Relaxed structures from a DFT study of octafluorocyclobutane adsorbed on bare amorphous InGaZnO4

They can include metastable forms and reference structures, such as a clean host or a free molecule. Learned potentials proposed many of the starting structures, and made any amorphous part.

A slab (C4F8Ga12H6In12O51Zn12), relaxed in r2SCAN+rVV10 with the first 49 atoms held:
105
Lattice="10.829 0 0 0.3179 10.7511 0 0 0 32" pbc="T T F"
H 6.159 1.301 5.038
H 9.985 6.903 5
O 6.706 1.677 5.732
H 1.831 8.44 5.737
O 10.09 6.826 5.95
H 6.772 5.285 6.134
O 8.868 9.608 6.05
O 2.513 8.651 6.381
H 3.297 10.146 6.561
Zn 3.717 7.121 6.902
Zn 6.086 3.032 7.03
O 6.423 4.947 6.963
O 2.601 5.678 7.016
In 7.698 0.346 7.124
Zn 0.766 6.134 7.088
Ga 9.493 8.29 7.071
O 3.888 10.652 7.162
O 5.386 7.717 7.442
O 4.489 2.702 8.114
O 0.259 7.92 8.051
O 1.716 3.176 8.243
Zn 1.709 9.127 8.236
Ga 4.83 9.322 8.173
O 7.258 2.042 8.269
In 2.622 1.39 8.402
H 9.552 5.044 8.396
O 10.501 5.272 8.447
O 8.415 7.617 8.45
O 6.345 10.305 8.376
In 3.377 4.463 8.578
In 6.727 6.307 8.645
O 9.246 10.389 8.787
O 0.994 0.127 8.881
O 3.435 8.629 9.243
In 5.629 1.426 9.6
O 8.09 4.944 9.619
O 4.987 5.459 9.582
Ga 10.218 0.599 9.681
O 9.913 2.411 9.734
Zn 8.079 2.971 9.749
In 10.23 7.105 9.838
In 7.68 9.351 9.783
In 0.573 3.853 9.89
O 3.678 0.929 10.12
O 2.184 5.177 10.183
Zn 4.381 7.154 10.381
O 6.287 7.765 10.385
O 6.467 2.804 10.964
Zn 2.419 8.977 10.968
O 6.564 0.068 11.008
O 0.616 8.406 10.986
O 10.429 5.526 11.19
O 8.837 8.294 11.177
Zn 5.695 4.555 11.282
O 1.506 2.468 11.409
Ga 8.694 5.002 11.422
O 9.997 0.289 11.536
Ga 2.919 1.266 11.794
O 3.229 7.305 11.915
Ga 7.116 7.519 12.116
Ga 10.221 9.245 12.07
In 2.358 5.386 12.228
O 7.149 5.666 12.161
O 9.016 3.415 12.296
O 2.864 10.264 12.281
In 10.668 2.058 12.629
O 4.255 4.569 12.583
In 6.368 1.164 12.683
O 4.332 1.691 12.914
O 5.789 8.411 13.22
Zn 3.902 8.449 13.359
O 8.347 7.832 13.551
Ga 4.692 3.307 13.846
O 1.172 4.659 13.774
O 6.525 2.886 13.932
O 10.673 9.573 13.868
O 1.374 1.488 14.013
Ga 8.264 3.376 14.021
Zn 1.884 10.397 13.997
O 7.448 10.623 14.243
Zn 9.006 0.102 14.409
O 9.376 1.931 14.362
Ga 7.018 8.868 14.536
O 2.506 8.719 14.64
O 8.84 4.935 14.822
Zn 0.829 8.021 14.828
Ga 8.591 6.79 15.072
In 1.946 3.068 15.22
Ga 10.733 5.01 15.151
F 4.937 6.404 15.257
O 3.887 3.415 15.427
O 10.44 6.821 15.462
O 7.402 7.818 15.98
F 2.502 6.061 16.119
O 0.454 3.806 16.335
F 4.821 8.791 16.487
C 4.866 6.336 16.598
F 5.782 5.497 17.067
C 3.411 6.048 17.12
C 4.843 7.738 17.328
F 2.443 8.252 17.596
F 3.26 4.964 17.864
C 3.422 7.398 17.919
F 5.767 7.906 18.262
F 3.444 7.217 19.241
